Relaxed structures: Fm-3m AgBr(111) on F-43m InP(111)B

4 cells of AgBr(111) on 4 of InP(111)B, with [1-10] along [10-1]; the film is strained by +2.5% and +2.5% in the plane and −4.3% along its normal. The learned potential PET-MAD placed the film on the substrate, for up to three pairs of terminations. DFT then relaxed up to 6 Å on each side of the interface, with the rest of the substrate held and the rest of the film rigid, and the same atoms of each slab alone.

The interface (28 Ag, 28 Br, 28 In and 28 P atoms), relaxed in r2SCAN+rVV10:
112
Lattice="8.3241 0 0 -4.162 7.2089 0 0 0 57.6" pbc="T T F"
In 4.173 2.575 6.893
In -2.222 5.916 6.892
In 2.248 5.921 6.891
P 0.015 0.289 7.008
P -1.818 3.456 7.008
P 1.844 3.461 7.004
P 0.013 7.205 7.076
In 0.009 0.018 9.596
In -2.058 3.595 9.596
In 2.071 3.595 9.594
In 0.01 7.208 9.686
P 2.083 1.206 10.484
P 6.259 1.204 10.485
P 0.007 4.796 10.484
P 4.169 4.805 10.465
In 2.081 1.202 13.025
In 6.243 1.202 13.025
In 0 4.806 13.025
In 4.162 4.806 13.025
P 0 2.403 13.874
P 4.162 2.403 13.874
P -2.081 6.007 13.874
P 2.081 6.007 13.874
In 0 2.403 16.423
In 4.162 2.403 16.423
In -2.081 6.007 16.423
In 2.081 6.007 16.423
P 0 0 17.272
P 4.162 0 17.272
P -2.081 3.604 17.272
P 2.081 3.604 17.272
In 0 0 19.821
In 4.162 0 19.821
In -2.081 3.604 19.821
In 2.081 3.604 19.821
P 2.081 1.202 20.671
P 6.243 1.202 20.671
P 0 4.806 20.671
P 4.162 4.806 20.671
In 2.081 1.202 23.219
In 6.243 1.202 23.219
In 0 4.806 23.219
In 4.162 4.806 23.219
P 0.001 2.398 23.967
P -2.078 6.005 24.028
P 2.079 6.005 24.03
P 4.161 2.416 24.236
In -0.005 2.282 26.461
In -2.118 5.995 26.564
In 2.11 6.002 26.565
In 4.148 2.387 26.921
P -1.949 3.618 27.52
P 1.93 3.63 27.531
P -0.004 7.108 27.486
P 4.161 7.171 27.464
In -0.019 4.207 29.155
Ag 4.14 7.058 29.842
Ag -0.002 6.92 29.873
Br 4.154 2.113 31.176
Br -0.007 2.438 31.221
Br -2.142 5.827 31.332
Br 2.126 5.832 31.343
Ag 2.101 1.116 32.81
Ag 6.202 1.12 32.816
Ag 4.151 4.506 32.795
Ag -0.013 4.732 33.009
Br 4.151 7.172 34.379
Br 2.088 3.496 34.456
Br 6.208 3.498 34.457
Br -0.015 7.113 34.491
Ag -0.021 2.309 36.038
Ag 4.141 2.309 36.038
Ag -2.102 5.913 36.038
Ag 2.06 5.913 36.038
Br 2.06 1.107 37.624
Br 6.222 1.107 37.624
Br -0.021 4.712 37.624
Br 4.141 4.712 37.624
Ag 2.06 3.51 39.21
Ag 6.222 3.51 39.21
Ag -0.021 7.115 39.21
Ag 4.141 7.115 39.21
Br -0.021 2.309 40.796
Br 4.141 2.309 40.796
Br -2.102 5.913 40.796
Br 2.06 5.913 40.796
Ag 2.06 1.107 42.382
Ag 6.222 1.107 42.382
Ag -0.021 4.712 42.382
Ag 4.141 4.712 42.382
Br 2.06 3.51 43.968
Br 6.222 3.51 43.968
Br -0.021 7.115 43.968
Br 4.141 7.115 43.968
Ag -0.021 2.309 45.554
Ag 4.141 2.309 45.554
Ag -2.102 5.913 45.554
Ag 2.06 5.913 45.554
Br -0.02 4.709 47.103
Br 4.142 4.709 47.103
Br 2.069 1.103 47.195
Br 6.231 1.103 47.195
Ag 2.053 3.58 48.748
Ag 6.215 3.58 48.748
Ag -0.032 7 48.931
Ag 4.13 7 48.931
Br -2.113 5.89 50.425
Br 2.049 5.89 50.425
Ag 2.035 1.254 50.487
Ag 6.197 1.254 50.487
Br -0.043 2.86 50.683
Br 4.119 2.86 50.683

The strained slab of Fm-3m AgBr(111) alone (28 Ag and 28 Br atoms), relaxed in r2SCAN+rVV10:
56
Lattice="8.3241 0 0 -4.162 7.2089 0 0 0 33.6" pbc="T T F"
Br 2.148 5.341 6.872
Br -2.013 5.453 6.989
Br 0.083 2.344 7.179
Br 4.247 2.344 7.192
Ag 4.155 6.974 7.245
Ag 0.145 6.971 7.269
Ag 2.14 1.214 8.681
Ag 6.308 1.277 8.73
Ag 0.015 4.604 8.877
Ag 4.165 4.616 8.876
Br -0.03 7.116 10.423
Br 4.126 7.118 10.418
Br 2.071 3.52 10.503
Br 6.232 3.529 10.525
Ag -0.011 2.32 12.064
Ag 4.152 2.32 12.064
Ag -2.092 5.925 12.064
Ag 2.07 5.925 12.064
Br 2.07 1.119 13.65
Br 6.232 1.119 13.65
Br -0.011 4.723 13.65
Br 4.152 4.723 13.65
Ag 2.07 3.522 15.236
Ag 6.232 3.522 15.236
Ag -0.011 7.126 15.236
Ag 4.152 7.126 15.236
Br -0.011 2.32 16.822
Br 4.152 2.32 16.822
Br -2.092 5.925 16.822
Br 2.07 5.925 16.822
Ag 2.07 1.119 18.408
Ag 6.232 1.119 18.408
Ag -0.011 4.723 18.408
Ag 4.152 4.723 18.408
Br 2.07 3.522 19.994
Br 6.232 3.522 19.994
Br -0.011 7.126 19.994
Br 4.152 7.126 19.994
Ag -0.011 2.32 21.58
Ag 4.152 2.32 21.58
Ag -2.092 5.925 21.58
Ag 2.07 5.925 21.58
Br -0.009 4.72 23.129
Br 4.153 4.72 23.129
Br 2.08 1.115 23.221
Br 6.242 1.115 23.221
Ag 2.064 3.591 24.774
Ag 6.226 3.591 24.774
Ag -0.021 7.011 24.956
Ag 4.141 7.011 24.956
Ag 2.045 1.266 26.513
Ag 6.207 1.266 26.513
Br -2.103 5.902 26.451
Br 2.059 5.902 26.451
Br -0.032 2.872 26.709
Br 4.13 2.872 26.709

The interface (28 Ag, 28 Br, 28 In and 28 P atoms), relaxed in r2SCAN+rVV10:
112
Lattice="8.3241 0 0 -4.162 7.2089 0 0 0 60.48" pbc="T T F"
P -2.079 6.01 6.962
In -2.077 3.839 8.531
In -3.952 7.098 8.537
In -0.203 7.091 8.538
P 6.247 1.202 9.12
In 2.088 3.614 9.422
P 2.087 1.191 9.711
P -0.014 4.817 9.711
P 4.189 4.822 9.712
In 6.242 1.203 11.9
In 2.081 1.203 12.237
In 0.002 4.806 12.236
In 4.161 4.806 12.238
P 0 2.403 12.997
P 4.162 2.403 12.997
P -2.081 6.007 12.997
P 2.081 6.007 12.997
In 0 2.403 15.546
In 4.162 2.403 15.546
In -2.081 6.007 15.546
In 2.081 6.007 15.546
P 0 0 16.395
P 4.162 0 16.395
P -2.081 3.604 16.395
P 2.081 3.604 16.395
In 0 0 18.944
In 4.162 0 18.944
In -2.081 3.604 18.944
In 2.081 3.604 18.944
P 2.081 1.202 19.793
P 6.243 1.202 19.793
P 0 4.806 19.793
P 4.162 4.806 19.793
In 2.081 1.202 22.342
In 6.243 1.202 22.342
In 0 4.806 22.342
In 4.162 4.806 22.342
P 0 2.403 23.192
P 4.162 2.403 23.192
P -2.081 6.007 23.192
P 2.081 6.007 23.192
In 0.023 2.444 25.739
In -2.067 6.008 25.738
In 2.061 5.966 25.741
In 4.15 2.41 25.754
P 8.31 0.011 26.398
P -2.066 3.616 26.611
P 0.009 7.194 26.624
P 2.082 3.602 26.725
In 8.266 0.03 28.882
In 5.965 3.475 29.145
In 4.151 0.313 29.163
In 2.356 3.445 29.334
P 1.918 1.065 30.055
P 6.341 1.165 30.086
P 4.192 5.014 30.062
Br -0.024 4.819 30.239
Br 3.885 2.578 32.349
Ag 1.982 0.521 32.446
Ag 6.334 1.364 32.534
Ag 4.531 5.279 32.497
Ag -0.68 5.086 32.929
Br 8.074 0.132 34.191
Br 1.56 4.112 34.392
Br 3.641 0.018 34.624
Br 6.137 3.647 34.641
Ag 3.627 2.686 35.641
Ag -0.096 2.508 36.09
Ag 1.81 6.232 36.116
Ag -2.429 6.05 36.227
Br 1.809 1.297 37.669
Br 5.971 1.297 37.669
Br -0.272 4.901 37.669
Br 3.89 4.901 37.669
Ag 3.89 0.096 39.255
Ag 8.052 0.096 39.255
Ag 1.809 3.7 39.255
Ag 5.971 3.7 39.255
Br -0.272 2.498 40.841
Br 3.89 2.498 40.841
Br -2.353 6.103 40.841
Br 1.809 6.103 40.841
Ag 1.809 1.297 42.427
Ag 5.971 1.297 42.427
Ag -0.272 4.901 42.427
Ag 3.89 4.901 42.427
Br 3.89 0.096 44.013
Br 8.052 0.096 44.013
Br 1.809 3.7 44.013
Br 5.971 3.7 44.013
Ag -0.272 2.498 45.599
Ag 3.89 2.498 45.599
Ag -2.353 6.103 45.599
Ag 1.809 6.103 45.599
Br 1.809 1.297 47.185
Br 5.971 1.297 47.185
Br -0.272 4.901 47.185
Br 3.89 4.901 47.185
Ag 3.89 0.002 48.801
Ag 8.052 0.002 48.801
Ag 1.808 3.812 48.817
Ag 5.97 3.812 48.817
Br -0.273 2.496 50.134
Br 3.889 2.496 50.134
Br -2.362 6.235 50.724
Br 1.799 6.235 50.724
Ag 1.81 1.411 51.87
Ag 5.972 1.411 51.87
Ag -0.251 4.557 52.092
Ag 3.911 4.557 52.092
Br 1.835 3.428 53.478
Br 5.997 3.428 53.478

The strained slab of Fm-3m AgBr(111) alone (28 Ag and 28 Br atoms), relaxed in r2SCAN+rVV10:
56
Lattice="8.3241 0 0 -4.162 7.2089 0 0 0 35.84" pbc="T T F"
Br 4.861 2.92 6.771
Br -1.418 6.572 6.783
Ag 2.926 1.681 8.19
Ag 5.005 5.247 8.155
Ag 6.004 1.415 8.566
Ag -0.288 5.036 8.57
Br 1.605 3.532 9.726
Br 3.698 7.112 9.719
Br 3.958 0.133 10.323
Br 6.032 3.73 10.325
Ag -0.217 2.257 11.575
Ag 3.819 2.595 11.625
Ag 1.873 5.873 11.584
Ag -2.394 6.19 11.633
Br 1.85 1.29 13.261
Br 6.012 1.29 13.261
Br -0.231 4.894 13.261
Br 3.931 4.894 13.261
Ag 3.931 0.088 14.847
Ag 8.093 0.088 14.847
Ag 1.85 3.693 14.847
Ag 6.012 3.693 14.847
Br -0.231 2.491 16.433
Br 3.931 2.491 16.433
Br -2.312 6.096 16.433
Br 1.85 6.096 16.433
Ag 1.85 1.29 18.019
Ag 6.012 1.29 18.019
Ag -0.231 4.894 18.019
Ag 3.931 4.894 18.019
Br 3.931 0.088 19.605
Br 8.093 0.088 19.605
Br 1.85 3.693 19.605
Br 6.012 3.693 19.605
Ag -0.231 2.491 21.191
Ag 3.931 2.491 21.191
Ag -2.312 6.096 21.191
Ag 1.85 6.096 21.191
Br 1.85 1.29 22.776
Br 6.012 1.29 22.776
Br -0.231 4.894 22.776
Br 3.931 4.894 22.776
Ag 1.848 3.805 24.408
Ag 6.011 3.805 24.408
Ag -0.231 7.203 24.392
Ag 3.931 7.203 24.392
Br -0.232 2.489 25.726
Br 3.93 2.489 25.726
Br -2.322 6.228 26.315
Br 1.84 6.228 26.315
Ag 1.851 1.403 27.461
Ag 6.013 1.403 27.461
Ag -0.21 4.55 27.683
Ag 3.952 4.55 27.683
Br 1.875 3.42 29.069
Br 6.037 3.42 29.069

The interface (28 Ag, 28 Br, 28 In and 28 P atoms), relaxed in r2SCAN+rVV10:
112
Lattice="8.3241 0 0 -4.162 7.2089 0 0 0 60.48" pbc="T T F"
In 4.173 2.575 7.659
In -2.222 5.916 7.658
In 2.248 5.921 7.658
P 0.015 0.289 7.775
P -1.818 3.456 7.774
P 1.844 3.461 7.771
P 0.013 7.205 7.843
In 0.009 0.018 10.363
In -2.058 3.595 10.363
In 2.071 3.595 10.36
In 0.01 7.208 10.453
P 4.169 4.805 11.232
P 2.083 1.206 11.251
P 6.259 1.204 11.251
P 0.007 4.796 11.251
In 2.081 1.202 13.791
In 6.243 1.202 13.791
In 0 4.806 13.791
In 4.162 4.806 13.791
P 0 2.403 14.641
P 4.162 2.403 14.641
P -2.081 6.007 14.641
P 2.081 6.007 14.641
In 0 2.403 17.189
In 4.162 2.403 17.189
In -2.081 6.007 17.189
In 2.081 6.007 17.189
P 0 0 18.039
P 4.162 0 18.039
P -2.081 3.604 18.039
P 2.081 3.604 18.039
In 0 0 20.588
In 4.162 0 20.588
In -2.081 3.604 20.588
In 2.081 3.604 20.588
P 2.081 1.202 21.437
P 6.243 1.202 21.437
P 0 4.806 21.437
P 4.162 4.806 21.437
In 2.081 1.202 23.986
In 6.243 1.202 23.986
In 0 4.806 23.986
In 4.162 4.806 23.986
P 0.001 2.392 24.747
P 4.166 2.408 24.686
P -2.08 6.012 24.883
P 2.074 6.018 24.995
In 4.302 2.574 27.159
In -0.018 2.374 27.268
In -2.02 6.005 27.477
In 2.071 6.088 27.701
P 2.088 3.534 28.086
P 4.097 0.271 28.265
P -1.992 3.583 28.251
P 0.09 0.054 28.369
In 2.821 1.906 29.972
Ag 0.102 0.794 30.647
Ag -1.669 3.162 30.645
Br 0.059 5.358 30.892
Br 4.008 3.98 31.183
Ag -1.545 7.133 32.02
Ag 1.53 3.597 32.429
Br -0.627 1.871 32.868
Br 3.335 1.772 33.839
Br -2.448 5.387 33.896
Br 1.809 5.832 34.019
Ag 3.709 4.357 35.324
Ag -0.29 4.521 35.282
Ag 1.451 0.638 35.426
Ag 5.682 0.97 35.396
Br 1.571 3.243 36.983
Br 5.733 3.243 36.983
Br -0.51 6.848 36.983
Br 3.652 6.848 36.983
Ag -0.51 2.042 38.569
Ag 3.652 2.042 38.569
Ag -2.591 5.646 38.569
Ag 1.571 5.646 38.569
Br 1.571 0.84 40.155
Br 5.733 0.84 40.155
Br -0.51 4.444 40.155
Br 3.652 4.444 40.155
Ag 1.571 3.243 41.741
Ag 5.733 3.243 41.741
Ag -0.51 6.848 41.741
Ag 3.652 6.848 41.741
Br -0.51 2.042 43.327
Br 3.652 2.042 43.327
Br -2.591 5.646 43.327
Br 1.571 5.646 43.327
Ag 1.571 0.84 44.913
Ag 5.733 0.84 44.913
Ag -0.51 4.444 44.913
Ag 3.652 4.444 44.913
Br 1.571 3.243 46.499
Br 5.733 3.243 46.499
Br -0.51 6.848 46.499
Br 3.652 6.848 46.499
Ag -0.51 1.948 48.115
Ag 3.652 1.948 48.115
Ag -2.592 5.758 48.13
Ag 1.57 5.758 48.13
Br -0.511 4.442 49.448
Br 3.651 4.442 49.448
Br 1.562 0.973 50.038
Br 5.723 0.973 50.038
Ag 1.572 3.357 51.184
Ag 5.734 3.357 51.184
Ag -0.489 6.503 51.405
Ag 3.673 6.503 51.405
Br -2.565 5.373 52.792
Br 1.597 5.373 52.792
